Relaxed structures from a DFT study of these cases:
- Sn on Cu's site in CuAl2 (I4/mcm)
- Sn on Al's site in CuAl2 (I4/mcm)

They can include metastable forms and reference structures, such as a clean host or a free molecule. Learned potentials proposed many of the starting structures, and made any amorphous part.

A periodic cell (Al128Cu63Sn), relaxed in r2SCAN:
192
Lattice="-12.0028 0 -9.6007 0 12.0028 -9.6007 12.0028 0 -9.6007" pbc="T T T"
Al 0.949 9.931 -26.381
Al -2.072 11.054 -26.381
Al 0.952 8.048 -23.995
Al -0.961 9.958 -23.993
Al 2.045 11.042 -23.993
Al -3.955 11.05 -23.995
Cu -0.001 6.008 -22.802
Cu -3.002 9.004 -22.795
Cu 2.999 9.001 -22.795
Cu 5.995 12.002 -22.802
Al 0.991 3.986 -21.595
Al 2.042 6.962 -21.6
Al -0.957 8.05 -21.601
Al -5.041 9.961 -21.6
Al 0.956 9.957 -21.597
Al -8.017 11.011 -21.595
Al -2.046 11.046 -21.597
Al 3.952 11.045 -21.601
Cu 0 6.012 -20.402
Cu -3.001 9.002 -20.402
Cu 3.001 9.002 -20.402
Al -0.991 3.986 -19.208
Al -3.963 5.063 -19.202
Al 2.055 5.065 -19.193
Al -2.042 6.962 -19.203
Al 3.964 6.964 -19.203
Al -5.039 8.039 -19.203
Al 6.939 8.04 -19.202
Al 0.957 8.05 -19.202
Al -6.938 9.948 -19.193
Al -0.956 9.957 -19.206
Al 5.041 9.961 -19.203
Al -3.952 11.045 -19.202
Al 2.046 11.046 -19.206
Al 8.017 11.011 -19.208
Al 1.001 2.239 -19.071
Al -9.763 11.002 -19.071
Cu 3.051 3.023 -17.979
Cu -3.023 3.051 -17.979
Cu -6.001 6.001 -18.001
Cu 0.001 6.008 -18.002
Cu 6.001 6.001 -18.001
Cu -8.98 8.952 -17.979
Cu -2.999 9.001 -18.008
Cu 3.002 9.004 -18.008
Cu 8.952 8.98 -17.979
Cu -5.995 12.002 -18.002
Cu 0 0 -17.928
Al 2.072 0.949 -16.781
Al -3.979 0.977 -16.774
Al -0.949 2.072 -16.781
Al -5.056 3.965 -16.79
Al 0.977 3.979 -16.774
Al -2.039 5.059 -16.79
Al 3.965 5.056 -16.79
Al 8.037 6.947 -16.79
Al -3.958 6.955 -16.808
Al 2.051 6.958 -16.812
Al -6.947 8.037 -16.79
Al -0.952 8.048 -16.808
Al 5.048 8.045 -16.808
Al 11.026 8.024 -16.774
Al -5.044 9.952 -16.812
Al 0.961 9.958 -16.81
Al 6.944 9.964 -16.79
Al -8.024 11.026 -16.774
Al -2.045 11.042 -16.81
Al 3.955 11.05 -16.808
Cu 0 0 -15.567
Cu -3 3.011 -15.587
Cu 3.011 3 -15.587
Cu -6.001 6.001 -15.601
Cu 0.007 6.001 -15.601
Cu 6.001 6.001 -15.601
Cu -9.003 8.991 -15.587
Cu -3 8.991 -15.615
Cu 3.011 9.003 -15.615
Cu 8.991 9.003 -15.587
Cu -6.001 11.996 -15.601
Al -2.045 0.961 -14.392
Al 3.955 0.952 -14.395
Al 0.961 2.045 -14.392
Al 6.944 2.039 -14.413
Al -5.044 2.051 -14.39
Al -6.947 3.965 -14.412
Al -0.952 3.955 -14.395
Al 5.048 3.958 -14.394
Al -3.958 5.048 -14.394
Al 2.051 5.044 -14.39
Al -9.964 5.059 -14.413
Al 8.037 5.056 -14.412
Al -2.039 6.944 -14.413
Al 3.965 6.947 -14.412
Al -8.045 6.955 -14.394
Al 9.952 6.958 -14.39
Al -5.056 8.037 -14.412
Al 0.977 8.024 -14.429
Al 6.955 8.045 -14.394
Al -0.949 9.931 -14.422
Al -6.958 9.952 -14.39
Al 5.059 9.964 -14.413
Al -3.979 11.026 -14.429
Al 2.072 11.054 -14.422
Cu -5.995 0.001 -13.201
Cu 0 0 -13.185
Cu -2.999 3.002 -13.195
Cu 3.002 2.999 -13.195
Cu 8.952 3.023 -13.223
Cu -8.98 3.051 -13.223
Cu -6.001 6.001 -13.201
Cu 0.001 5.995 -13.201
Cu 6.001 6.001 -13.201
Cu -3.023 8.952 -13.223
Cu 3.051 8.98 -13.223
Al -9.763 1.001 -12.131
Al 11.002 2.239 -12.131
Al 1.001 9.763 -12.131
Al -2.239 11.002 -12.131
Al -3.952 0.957 -12
Al 2.046 0.956 -11.997
Al 8.017 0.991 -11.994
Al -0.956 2.046 -11.997
Al 5.041 2.042 -12
Al -6.938 2.055 -12.009
Al -5.039 3.964 -12
Al 0.957 3.952 -12
Al 6.939 3.963 -12.001
Al -2.042 5.041 -12
Al 3.964 5.039 -12
Al -8.04 5.063 -12.001
Al 9.948 5.065 -12.009
Al -3.963 6.939 -12.001
Al 2.055 6.938 -12.009
Al 8.039 6.964 -12
Al -6.964 8.039 -12
Al -0.991 8.017 -11.994
Al 5.063 8.04 -12.001
Al -5.065 9.948 -12.009
Cu -5.991 0 -10.801
Cu 0 0 -10.801
Cu 5.991 0 -10.801
Cu -8.987 3.016 -10.801
Cu -3.001 3.001 -10.801
Cu 3.001 3.001 -10.801
Cu 8.987 3.016 -10.801
Cu -6.001 6.001 -10.801
Cu 0 5.991 -10.801
Cu 6.001 6.001 -10.801
Cu -3.016 8.987 -10.801
Cu 3.016 8.987 -10.801
Al -8.017 0.991 -9.608
Al -2.046 0.956 -9.605
Al 3.952 0.957 -9.601
Al -5.041 2.042 -9.602
Al 0.956 2.046 -9.605
Al 6.938 2.055 -9.593
Al -6.939 3.963 -9.601
Al -0.957 3.952 -9.601
Al 5.039 3.964 -9.602
Al -3.964 5.039 -9.602
Al 2.042 5.041 -9.602
Al -2.055 6.938 -9.593
Al 3.963 6.939 -9.601
Al 0.991 8.017 -9.608
Al 9.763 1.001 -9.47
Al -1.001 9.763 -9.47
Cu 0 0 -8.416
Cu 5.995 0.001 -8.401
Cu -3.002 2.999 -8.407
Cu 2.999 3.002 -8.407
Cu -0.001 5.995 -8.401
Al -3.955 0.952 -7.207
Al 2.045 0.961 -7.209
Al -6.944 2.039 -7.189
Al -0.961 2.045 -7.209
Al 5.044 2.051 -7.211
Al -5.048 3.958 -7.208
Al 0.952 3.955 -7.207
Al -2.051 5.044 -7.211
Al 3.958 5.048 -7.208
Al 2.039 6.944 -7.189
Cu 0 0 -6.035
Cu 6.001 0.007 -6
Cu -3.011 3 -6.015
Cu 3 3.011 -6.015
Cu -0.007 6.001 -6
Al -2.072 0.949 -4.821
Al 3.979 0.977 -4.828
Al 0.949 2.072 -4.821
Al -0.977 3.979 -4.828
Cu 0 0 -3.674
Sn 0 0 -1.2

A periodic cell (Al127Cu64Sn), relaxed in r2SCAN:
192
Lattice="-12.0028 0 -9.6007 0 12.0028 -9.6007 12.0028 0 -9.6007" pbc="T T T"
Al 0.95 9.952 -26.399
Al -2.055 11.053 -26.38
Cu 0 12.001 -25.197
Al 0.955 8.045 -23.996
Al -0.957 9.957 -23.996
Al -3.953 11.05 -24
Al 2.042 11.044 -24
Cu 0 6 -22.799
Cu -3.002 9.002 -22.799
Cu 3 9.001 -22.8
Al 2.046 6.956 -21.602
Al -0.956 8.046 -21.602
Al -5.041 9.963 -21.602
Al 0.956 9.958 -21.602
Al 6.954 9.963 -21.602
Al -2.046 11.048 -21.602
Al 3.954 11.044 -21.602
Al -8.019 11.058 -21.602
Cu 0 6 -20.405
Cu -3.002 9.002 -20.405
Cu 3 9.001 -20.403
Al 0.964 2.052 -19.194
Al -0.958 3.954 -19.205
Al -3.958 5.044 -19.201
Al 2.048 5.049 -19.203
Al -2.047 6.955 -19.207
Al 3.961 6.96 -19.205
Al -5.048 8.045 -19.205
Al 0.955 8.045 -19.207
Al 6.956 8.046 -19.199
Al -6.95 9.966 -19.194
Al -0.957 9.957 -19.207
Al 5.044 9.957 -19.203
Al -3.953 11.05 -19.203
Al 2.042 11.044 -19.204
Al 8.034 11.046 -19.194
Al -9.927 11.078 -19.155
Cu -0.002 0 -17.994
Cu -3.002 3.002 -18.001
Cu 3.005 3.002 -18.002
Cu -6 6 -18.001
Cu -0.002 5.997 -18.011
Cu 6.002 6.002 -18.002
Cu -9.002 9.001 -17.994
Cu -3.005 9 -18.011
Cu 2.999 9.002 -18.006
Cu 8.984 9.001 -17.986
Cu 0 12.001 -18.006
Al 2.045 0.958 -16.794
Al -0.958 2.043 -16.799
Al 0.957 3.949 -16.81
Al -5.043 3.959 -16.8
Al -2.047 5.043 -16.807
Al 3.961 5.042 -16.801
Al -9.951 6.947 -16.779
Al 2.051 6.947 -16.824
Al -3.959 6.955 -16.807
Al 8.044 6.955 -16.796
Al -6.959 8.044 -16.799
Al -0.962 8.041 -16.816
Al 5.044 8.044 -16.803
Al 11.041 8.041 -16.786
Al -5.053 9.959 -16.81
Al 0.95 9.952 -16.804
Al 6.949 9.959 -16.793
Al -8.044 11.047 -16.794
Al 3.959 11.047 -16.808
Al -2.055 11.053 -16.824
Cu -3 3.001 -15.601
Cu 3.001 2.998 -15.602
Cu -6.001 6.002 -15.601
Cu -0.002 5.984 -15.616
Cu 6.003 6 -15.602
Cu -9.004 9.002 -15.596
Cu -3.018 9.001 -15.616
Cu 3.001 9.001 -15.609
Cu 8.998 9 -15.592
Al 0.961 8.011 -14.463
Al -0.992 9.963 -14.463
Al -2.042 0.96 -14.397
Al 3.954 0.953 -14.403
Al -5.041 2.049 -14.401
Al 0.955 2.044 -14.399
Al 6.954 2.045 -14.405
Al -6.953 3.961 -14.401
Al -0.956 3.955 -14.403
Al 5.046 3.954 -14.405
Al -9.955 5.049 -14.399
Al -3.954 5.048 -14.404
Al 2.044 5.033 -14.408
Al 8.045 5.044 -14.401
Al 3.958 6.94 -14.411
Al -8.042 6.96 -14.397
Al -2.044 6.958 -14.428
Al 9.956 6.955 -14.395
Al -5.047 8.046 -14.403
Al 6.955 8.045 -14.397
Al -6.958 9.957 -14.399
Al 5.053 9.966 -14.408
Al -3.969 11.046 -14.408
Al 2.076 11.078 -14.448
Cu -5.989 0.007 -13.202
Cu -0.001 -0.001 -13.2
Cu 5.992 0 -13.202
Cu -8.995 3.013 -13.202
Cu -2.998 3.006 -13.201
Cu 3.001 2.991 -13.202
Cu 8.998 3.005 -13.202
Cu -5.996 6.004 -13.201
Cu 0.01 5.999 -13.208
Cu 6.005 5.997 -13.202
Cu -3.003 9.012 -13.208
Cu 3.046 8.977 -13.215
Al -9.947 0.983 -12.001
Al -3.949 0.963 -12.001
Al 2.042 0.953 -12.001
Al 8.013 0.984 -12.001
Al -0.954 2.046 -12.001
Al 5.043 2.042 -12.001
Al -6.952 2.05 -12.001
Al 11.038 2.065 -12.001
Al -11.042 3.961 -12.001
Al -5.042 3.96 -12.001
Al 0.961 3.953 -12.001
Al 6.955 3.955 -12.001
Al -2.041 5.044 -12.001
Al 3.984 5.013 -12.001
Al 9.958 5.046 -12.001
Al -8.039 5.053 -12.001
Al 2.085 6.893 -12.001
Al -3.958 6.961 -12.001
Al 8.047 6.957 -12.001
Al -1.076 7.926 -12.001
Al -6.956 8.048 -12.001
Al 5.065 8.037 -12.001
Sn 0.868 9.87 -12.001
Al -2.109 11.087 -12.001
Cu -5.989 0.007 -10.8
Cu -0.001 -0.001 -10.802
Cu 5.992 0 -10.799
Cu -8.995 3.013 -10.8
Cu -2.998 3.006 -10.801
Cu 3.001 2.991 -10.799
Cu 8.998 3.005 -10.799
Cu -5.996 6.004 -10.801
Cu 0.01 5.999 -10.794
Cu 6.005 5.997 -10.799
Cu -3.003 9.012 -10.794
Cu 3.046 8.977 -10.787
Al -8.028 0.974 -9.605
Al -2.042 0.96 -9.605
Al 3.954 0.953 -9.599
Al 9.941 0.957 -9.591
Al -5.041 2.049 -9.6
Al 0.955 2.044 -9.602
Al 6.954 2.045 -9.597
Al -6.953 3.961 -9.6
Al -0.956 3.955 -9.599
Al 5.046 3.954 -9.597
Al -3.954 5.048 -9.598
Al 2.044 5.033 -9.594
Al 3.958 6.94 -9.591
Al -2.044 6.958 -9.574
Al 0.961 8.011 -9.539
Al -0.992 9.963 -9.539
Cu -6 0.005 -8.401
Cu 5.998 0.001 -8.4
Cu -3 3.001 -8.401
Cu 3.001 2.998 -8.4
Cu -0.002 5.984 -8.385
Al -3.96 0.961 -7.201
Al 2.045 0.958 -7.207
Al 8.042 0.961 -7.2
Al -6.954 2.049 -7.199
Al -0.958 2.043 -7.202
Al 5.049 2.049 -7.202
Al 0.957 3.949 -7.192
Al -5.043 3.959 -7.202
Al -2.047 5.043 -7.195
Al 3.961 5.042 -7.2
Cu -6.004 0.001 -6.001
Cu -0.002 0 -6.008
Cu 6.003 0.005 -6
Cu -3.002 3.002 -6.001
Cu 3.005 3.002 -6
Cu -0.002 5.997 -5.991
Al -2.062 0.957 -4.81
Al 3.975 0.974 -4.796
Al 0.964 2.052 -4.808
Al -0.958 3.954 -4.796
Cu -0.025 0.045 -3.615
Cu -0.025 0.045 -1.186
